Relaxed structures: Fm-3m Pd(100) on P-6m2 NbN(10-12)

9 cells of Pd(100) on 4 of NbN(10-12), with [01-1] along [5-4-1-3]; the film is strained by +0.9% and +0.2% in the plane and −0.8% along its normal. The learned potential PET-MAD placed the film on the substrate, for up to three pairs of terminations. DFT then relaxed up to 6 Å on each side of the interface, with the rest of the substrate held and the rest of the film rigid, and the same atoms of each slab alone.

The interface (N40Nb40Pd54), relaxed in r2SCAN+rVV10:
134
Lattice="5.8961 5.8588 0 -5.8961 5.8588 0 0 0 38.4" pbc="T T F"
N -2.947 4.335 7.511
N 0.001 4.334 7.511
N 2.949 4.335 7.511
N 0.001 10.193 7.511
Nb -1.47 3.319 8.242
Nb 1.478 3.319 8.242
Nb -1.47 9.177 8.242
Nb 1.478 9.177 8.242
N -4.42 7.091 8.736
N -1.472 7.091 8.736
N 1.476 7.091 8.736
N 4.424 7.091 8.736
Nb -2.944 5.672 9.338
Nb 0.004 5.672 9.338
Nb 2.952 5.672 9.338
Nb 0.004 11.531 9.338
N -2.945 3.436 9.967
N 0.003 3.436 9.967
N 2.951 3.436 9.967
N 0.003 9.295 9.967
Nb -1.472 1.98 10.736
Nb 1.476 1.98 10.736
Nb -1.472 7.838 10.736
Nb 1.476 7.838 10.736
N -4.421 5.666 11.096
N -1.473 5.666 11.096
N 1.475 5.666 11.096
N 4.423 5.666 11.096
Nb -2.947 4.237 11.95
Nb 0.001 4.237 11.95
Nb 2.949 4.237 11.95
Nb 0.001 10.096 11.95
N 0 2.031 12.405
N -2.948 7.89 12.405
N 0 7.89 12.405
N 2.948 7.89 12.405
Nb -4.422 6.451 13.214
Nb -1.474 6.451 13.214
Nb 1.474 6.451 13.214
Nb 4.422 6.451 13.214
N -1.474 4.263 13.631
N 1.474 4.263 13.631
N -1.474 10.122 13.631
N 1.474 10.122 13.631
Nb -0.003 8.686 14.449
Nb 2.951 8.687 14.449
Nb 0.003 2.826 14.459
Nb -2.951 8.685 14.459
N 0.002 0.623 14.887
N -2.95 6.482 14.887
N 0 6.478 14.877
N 2.948 6.478 14.877
Nb -4.422 5.031 15.736
Nb -1.47 5.032 15.741
Nb 4.418 5.032 15.742
Nb 1.474 5.033 15.755
N -1.462 2.885 16.114
N -1.486 8.744 16.114
N 1.474 8.744 16.106
N 1.474 2.889 16.153
Nb 0.009 1.428 16.94
Nb -2.957 7.287 16.94
Nb -0.007 7.29 16.906
Nb 2.955 7.289 16.906
N -2.937 5.068 17.415
N 0.007 5.105 17.443
N 2.941 5.105 17.444
N -0.012 10.926 17.415
Nb -1.455 3.622 18.299
Nb 1.474 9.448 18.284
Nb -1.494 9.479 18.301
N -1.456 1.473 18.437
Nb 1.476 3.658 18.372
N -1.492 7.33 18.437
N 1.474 7.323 18.404
N -4.422 7.29 18.494
Nb 0.021 0.094 19.436
Nb -2.966 5.951 19.438
Nb -0.03 6.234 19.483
Nb 2.977 6.254 19.493
Pd -2.949 3.361 20.703
Pd 0.011 9.23 20.693
Pd -0.381 4.149 20.838
Pd 3.352 4.179 20.848
Pd 1.501 2.264 20.872
Pd -1.087 1.34 21.319
Pd -1.822 7.203 21.305
Pd 1.458 7.028 21.429
Pd -4.424 5.425 21.519
Pd 1.467 4.878 22.992
Pd -2.267 5.083 23.074
Pd -0.698 10.928 23.075
Pd 1.465 9.092 23.164
Pd -0.512 3.061 23.273
Pd -2.461 8.905 23.266
Pd -0.353 6.994 23.386
Pd 3.285 6.995 23.367
Pd -4.441 7.099 23.403
Pd -4.434 5.076 25.144
Pd -0.551 1.127 25.198
Pd 1.463 3.13 25.224
Pd -2.483 3.172 25.165
Pd -0.464 5.039 25.187
Pd 3.39 5.037 25.181
Pd -2.426 6.986 25.2
Pd 1.47 7.036 25.247
Pd -0.489 9.03 25.167
Pd -0.502 3.118 27.114
Pd -2.468 5.071 27.114
Pd 1.463 5.071 27.114
Pd -4.433 7.024 27.114
Pd -0.502 7.023 27.114
Pd 3.429 7.023 27.114
Pd -2.468 8.976 27.114
Pd 1.463 8.976 27.114
Pd -0.502 10.929 27.114
Pd -0.502 1.164 29.028
Pd -2.468 3.117 29.028
Pd 1.463 3.117 29.028
Pd -4.433 5.07 29.028
Pd -0.502 5.07 29.028
Pd 3.428 5.07 29.028
Pd -2.468 7.023 29.028
Pd 1.463 7.023 29.028
Pd -0.502 8.976 29.028
Pd -0.503 3.117 30.93
Pd -2.468 5.07 30.93
Pd 1.462 5.07 30.93
Pd -4.434 7.023 30.93
Pd -0.503 7.023 30.93
Pd 3.428 7.023 30.93
Pd -2.468 8.976 30.93
Pd 1.462 8.976 30.93
Pd -0.503 10.928 30.93

The strained slab of Fm-3m Pd(100) alone (Pd54), relaxed in r2SCAN+rVV10:
54
Lattice="5.8961 5.8588 0 -5.8961 5.8588 0 0 0 23.04" pbc="T T F"
Pd -0.504 1.173 6.734
Pd -2.47 3.123 6.735
Pd 1.463 3.124 6.735
Pd -4.435 5.077 6.735
Pd -0.503 5.075 6.735
Pd 3.428 5.076 6.735
Pd -2.468 7.03 6.735
Pd 1.461 7.029 6.736
Pd -0.502 8.983 6.735
Pd -0.504 3.123 8.65
Pd -2.469 5.077 8.649
Pd 1.462 5.076 8.649
Pd -4.434 7.03 8.649
Pd -0.504 7.029 8.65
Pd 3.427 7.03 8.649
Pd -2.468 8.982 8.65
Pd 1.461 8.983 8.65
Pd -0.504 10.937 8.649
Pd -0.504 1.17 10.562
Pd -2.47 3.124 10.562
Pd 1.462 3.123 10.562
Pd -4.435 5.077 10.561
Pd -0.504 5.076 10.562
Pd 3.426 5.077 10.562
Pd -2.47 7.029 10.562
Pd 1.461 7.029 10.562
Pd -0.504 8.983 10.562
Pd -0.504 3.123 12.477
Pd -2.469 5.076 12.477
Pd 1.461 5.076 12.477
Pd -4.435 7.029 12.477
Pd -0.504 7.029 12.477
Pd 3.427 7.029 12.477
Pd -2.469 8.982 12.477
Pd 1.462 8.982 12.477
Pd -0.504 10.935 12.477
Pd -0.504 1.17 14.391
Pd -2.47 3.123 14.391
Pd 1.461 3.123 14.391
Pd -4.435 5.076 14.391
Pd -0.504 5.076 14.391
Pd 3.427 5.076 14.391
Pd -2.47 7.029 14.391
Pd 1.461 7.029 14.391
Pd -0.504 8.982 14.391
Pd -0.505 3.122 16.293
Pd -2.47 5.075 16.293
Pd 1.461 5.075 16.293
Pd -4.435 7.028 16.293
Pd -0.505 7.028 16.293
Pd 3.426 7.028 16.293
Pd -2.47 8.981 16.293
Pd 1.461 8.981 16.293
Pd -0.505 10.934 16.293

The interface (N40Nb40Pd54), relaxed in r2SCAN+rVV10:
134
Lattice="5.8961 5.8588 0 -5.8961 5.8588 0 0 0 36" pbc="T T F"
Nb -1.474 3.188 6.511
Nb 1.475 3.188 6.511
Nb -1.474 9.047 6.511
Nb 1.475 9.047 6.511
N -4.414 7.061 6.972
N -1.466 7.061 6.972
N 1.482 7.061 6.972
N 4.431 7.061 6.972
Nb -2.942 5.653 7.617
Nb 0.006 5.653 7.617
Nb 2.954 5.653 7.617
Nb 0.006 11.512 7.617
N -2.947 3.451 8.148
N 0.001 3.451 8.148
N 2.95 3.451 8.148
N 0.002 9.31 8.148
Nb -1.471 1.998 8.967
Nb 1.477 1.998 8.967
Nb -1.471 7.857 8.967
Nb 1.477 7.857 8.967
N -4.42 5.657 9.358
N -1.472 5.657 9.358
N 1.476 5.657 9.358
N 4.424 5.657 9.358
Nb -2.946 4.234 10.192
Nb 0.002 4.234 10.192
Nb 2.95 4.234 10.192
Nb 0.002 10.093 10.192
N 0.001 2.033 10.642
N -2.947 7.892 10.642
N 0.001 7.892 10.642
N 2.949 7.892 10.642
Nb -4.42 6.442 11.462
Nb -1.472 6.442 11.462
Nb 1.476 6.442 11.462
Nb 4.424 6.442 11.462
N -1.474 4.263 11.88
N 1.474 4.263 11.88
N -1.474 10.122 11.88
N 1.474 10.122 11.88
Nb 0 2.817 12.714
Nb -2.948 8.676 12.714
Nb 0 8.676 12.714
Nb 2.948 8.676 12.714
N 0.001 0.628 13.124
N -2.947 6.486 13.121
N 0.001 6.487 13.124
N 2.949 6.488 13.129
Nb -4.418 5.032 13.977
Nb -1.476 5.032 13.977
Nb 1.474 5.034 13.971
Nb 4.424 5.033 13.972
N -1.478 2.87 14.382
N 1.47 2.871 14.362
N -1.469 8.73 14.363
N 1.479 8.729 14.383
Nb 0.001 1.415 15.197
Nb -2.947 7.277 15.185
Nb 0.002 7.274 15.198
Nb 2.949 7.268 15.218
N -2.947 5.111 15.611
N -0.015 5.097 15.628
N 2.95 5.083 15.609
N 0.018 10.957 15.629
Nb 1.466 3.653 16.525
Nb -1.462 9.512 16.528
Nb -1.478 3.659 16.575
Nb 1.481 9.519 16.577
N -4.422 7.321 16.728
N -1.471 7.32 16.729
N 1.478 7.292 16.752
N 4.422 7.293 16.752
Nb -0.021 0.153 17.731
Nb 0.026 6.009 17.731
Nb 2.949 5.921 17.776
Nb -2.946 6.127 17.77
N 2.948 3.916 17.974
N 0.031 3.985 18.019
N -2.945 4.155 17.981
N -0.026 9.847 18.022
Pd -0.719 2.778 19.549
Pd 0.75 8.631 19.542
Pd -2.936 8.74 19.702
Pd 4.843 4.948 19.92
Pd 1.083 4.958 19.92
Pd -4.714 6.663 19.886
Pd -1.157 6.665 19.887
Pd -2.933 4.438 19.951
Pd 2.967 7.006 19.977
Pd -0.911 1.024 21.808
Pd 1.043 2.884 21.779
Pd -0.95 4.776 21.838
Pd 2.966 4.891 21.846
Pd 0.946 6.886 21.809
Pd -1.011 8.74 21.779
Pd 0.982 10.632 21.837
Pd -2.934 6.783 21.865
Pd 2.966 8.732 22.01
Pd -0.922 2.891 23.799
Pd -2.931 4.856 23.804
Pd 1.002 4.861 23.759
Pd -4.893 6.789 23.772
Pd -0.97 6.789 23.772
Pd 2.966 6.782 23.798
Pd 0.957 8.749 23.8
Pd -2.932 8.761 23.761
Pd -0.968 10.719 23.759
Pd 1 2.893 25.696
Pd -0.966 4.846 25.696
Pd 2.965 4.846 25.696
Pd -2.931 6.799 25.696
Pd 1 6.799 25.696
Pd 4.93 6.799 25.696
Pd -0.966 8.752 25.696
Pd 2.965 8.752 25.696
Pd 1 10.705 25.696
Pd -0.966 2.892 27.61
Pd -2.931 4.845 27.61
Pd 1 4.845 27.61
Pd -4.897 6.798 27.61
Pd -0.966 6.798 27.61
Pd 2.965 6.798 27.61
Pd -2.931 8.751 27.61
Pd 1 8.751 27.61
Pd -0.966 10.704 27.61
Pd 0.999 2.892 29.512
Pd -0.966 4.845 29.512
Pd 2.964 4.845 29.512
Pd -2.932 6.798 29.512
Pd 0.999 6.798 29.512
Pd 4.93 6.798 29.512
Pd -0.966 8.751 29.512
Pd 2.964 8.751 29.512
Pd 0.999 10.704 29.512
